Relaxed surfaces of BaCu2O4 (I41/a)

Miller indices refer to the conventional cell with roughly a = 6.2 Å, c = 9.6 Å. A slab's termination, or an adsorbate's site, needn't be the most stable one. Unless it was free, the lattice is the bulk crystal's, which may come from another functional.

A (001) slab (6 Ba, 12 Cu and 24 O atoms), relaxed in r2SCAN+rVV10:
42
Lattice="6.2324 0 0 0 6.2324 0 0 0 29.9685" pbc="T T F"
Cu 0.072 1.56 8.713
O 5.241 0.116 8.787
O 1.135 3.004 8.787
Ba 3.188 4.676 8.902
O 1.394 0.367 9.243
O 4.982 2.752 9.243
Cu 0.141 3.36 10.299
Cu 0.003 5.993 10.299
O 1.73 3.838 11.046
O 4.647 5.514 11.046
Ba 3.188 1.56 11.23
O 5.407 3.188 11.85
O 0.97 6.165 11.85
Cu 1.695 4.684 12.651
Cu 4.681 4.668 12.651
O 2.355 3.12 13.352
O 4.021 6.231 13.353
Ba 0.072 1.559 13.767
O 4.724 3.804 14.26
O 1.652 5.547 14.261
Cu 3.188 0.001 14.984
Cu 3.188 3.118 14.984
O 4.724 0.688 15.708
O 1.652 2.431 15.708
Ba 0.072 4.676 16.202
O 2.355 0.004 16.616
O 4.021 3.115 16.616
Cu 1.695 1.567 17.318
Cu 4.681 1.552 17.318
O 5.407 0.071 18.118
O 0.97 3.048 18.118
Ba 3.188 4.676 18.739
O 1.73 0.722 18.923
O 4.647 2.398 18.922
Cu 0.141 0.243 19.67
Cu 0.003 2.877 19.67
O 1.394 3.484 20.726
O 4.982 5.869 20.726
Ba 3.188 1.56 21.066
O 5.241 3.233 21.181
O 1.135 6.12 21.182
Cu 0.072 4.676 21.256

A (001) slab (6 Ba, 12 Cu and 24 O atoms), relaxed in r2SCAN+rVV10 with the first 17 atoms held:
42
Lattice="6.2324 0 0 0 6.2324 0 0 0 29.5573" pbc="T T F"
O 1.528 3.769 12.212
O 4.705 5.58 12.212
Ba 3.116 1.558 12.623
O 5.327 3.146 13.034
O 0.906 6.202 13.034
Cu 1.558 4.674 13.804
Cu 4.674 4.674 13.804
O 2.211 3.146 14.573
O 4.022 6.202 14.573
Ba 0 1.558 14.984
O 4.644 3.769 15.395
O 1.588 5.58 15.395
Cu 3.116 0 16.165
Cu 3.116 3.116 16.165
O 4.644 0.652 16.934
O 1.588 2.464 16.934
Ba 0 4.674 17.346
Ba 0 4.674 7.961
O 2.002 0.07 8.211
O 4.23 3.046 8.211
Cu 1.506 1.438 9.173
Cu 4.726 1.678 9.173
O 5.313 0.033 9.757
O 0.919 3.083 9.757
Ba 3.116 4.674 10.185
O 1.545 0.564 10.753
O 4.688 2.552 10.753
Cu 0.012 3.173 11.436
Cu 6.22 6.176 11.436
O 4.017 3.126 17.753
O 2.216 6.222 17.753
Cu 1.581 1.525 18.526
Cu 4.651 1.591 18.526
O 5.215 0.066 19.278
O 1.018 3.05 19.278
Ba 3.116 4.674 19.861
O 1.495 0.652 20.121
O 4.738 2.464 20.121
Cu 6.146 3.444 20.671
Cu 0.087 5.904 20.671
O 1.12 4.578 21.422
O 5.112 4.771 21.422
